Relaxed surfaces of Ni2TeTiRe2O14 (P3)

Miller indices refer to the conventional cell with roughly a = 5.1 Å, c = 11.5 Å. A slab's termination, or an adsorbate's site, needn't be the most stable one. Unless it was free, the lattice is the bulk crystal's, which may come from another functional.

A (0001) slab (2 Ni, 14 O, 2 Re, 1 Te and 1 Ti atoms), relaxed in r2SCAN+rVV10+U with the first 8 atoms held:
20
Lattice="5.0882 0 0 -2.5441 4.4065 0 0 0 26.1223" pbc="T T F"
O 0.873 1.587 12.023
O -1.606 2.857 12.023
O 0.733 4.369 12.023
Ti 2.544 1.469 12.99
Te 0 2.938 13.113
O -0.893 1.572 14.108
O 1.63 2.847 14.108
O -0.736 4.394 14.108
O 0 2.938 7.376
Re 0 2.938 9.067
O -0.69 1.444 9.643
O 1.638 3.087 9.643
O -0.949 4.282 9.643
Ni 0 0 10.892
Ni 0 0 15.233
O 3.498 0.132 16.477
O 0.909 1.311 16.477
O 3.225 2.964 16.477
Re 2.544 1.469 17.056
O 2.544 1.469 18.747

A (0001) slab (4 Ni, 28 O, 4 Re, 2 Te and 2 Ti atoms), relaxed in r2SCAN+rVV10+U with the first 22 atoms held:
40
Lattice="5.0882 0 0 -2.5441 4.4065 0 0 0 37.6041" pbc="T T F"
Ti 2.544 1.469 12.99
Te 0 2.938 13.113
O -0.893 1.572 14.108
O 1.63 2.847 14.108
O -0.736 4.394 14.108
Ni 0 0 15.226
O 3.509 0.152 16.476
O 0.921 1.292 16.476
O 3.202 2.963 16.476
Re 2.544 1.469 17.07
O 2.544 1.469 18.772
O 0 2.938 18.832
Re 0 2.938 20.532
O -0.668 1.445 21.125
O 1.627 3.106 21.125
O -0.959 4.262 21.125
Ni 0 0 22.374
O 0.873 1.587 23.505
O -1.606 2.857 23.505
O 0.733 4.369 23.505
Ti 2.544 1.469 24.472
Te 0 2.938 24.595
O 0 2.938 7.374
Re 0 2.938 9.065
O -0.69 1.444 9.641
O 1.638 3.087 9.641
O -0.949 4.282 9.641
Ni 0 0 10.89
O 0.872 1.587 12.022
O -1.606 2.858 12.022
O 0.734 4.368 12.022
O -0.894 1.571 25.588
O 1.631 2.847 25.588
O -0.737 4.395 25.588
Ni 0 0 26.715
O 3.498 0.132 27.958
O 0.909 1.311 27.958
O 3.225 2.963 27.958
Re 2.544 1.469 28.539
O 2.544 1.469 30.23
